Relaxed structures from a DFT study of a free-standing 3.05 nm thick (110) film of Ag (Fm-3m); 21 atomic layers

They can include metastable forms, forms that only their symmetry keeps from distorting, and reference structures, such as a clean host or a free molecule. Many lattices were held, and may come from another functional.

A film (21 Ag atoms), relaxed in PBEsol:
21
Lattice="2.9027 0 0 0 4.1051 0 0 0 44" pbc="T T F"
Ag 0 0 7.901
Ag 1.451 2.053 9.177
Ag 0 0 10.656
Ag 1.451 2.053 12.056
Ag 0 0 13.48
Ag 1.451 2.053 14.901
Ag 0 0 16.322
Ag 1.451 2.053 17.74
Ag 0 0 19.16
Ag 1.451 2.053 20.581
Ag 0 0 22
Ag 1.451 2.053 23.419
Ag 0 0 24.84
Ag 1.451 2.053 26.26
Ag 0 0 27.678
Ag 1.451 2.053 29.099
Ag 0 0 30.52
Ag 1.451 2.053 31.944
Ag 0 0 33.344
Ag 1.451 2.053 34.823
Ag 0 0 36.099

A film (21 Ag atoms), relaxed in r2SCAN:
21
Lattice="2.9027 0 0 0 4.1051 0 0 0 44" pbc="T T F"
Ag 0 0 7.536
Ag 1.451 2.053 8.861
Ag 0 0 10.373
Ag 1.451 2.053 11.807
Ag 0 0 13.272
Ag 1.451 2.053 14.723
Ag 0 0 16.18
Ag 1.451 2.053 17.635
Ag 0 0 19.089
Ag 1.451 2.053 20.541
Ag 0 0 22
Ag 1.451 2.053 23.459
Ag 0 0 24.911
Ag 1.451 2.053 26.365
Ag 0 0 27.82
Ag 1.451 2.053 29.277
Ag 0 0 30.728
Ag 1.451 2.053 32.193
Ag 0 0 33.627
Ag 1.451 2.053 35.139
Ag 0 0 36.464
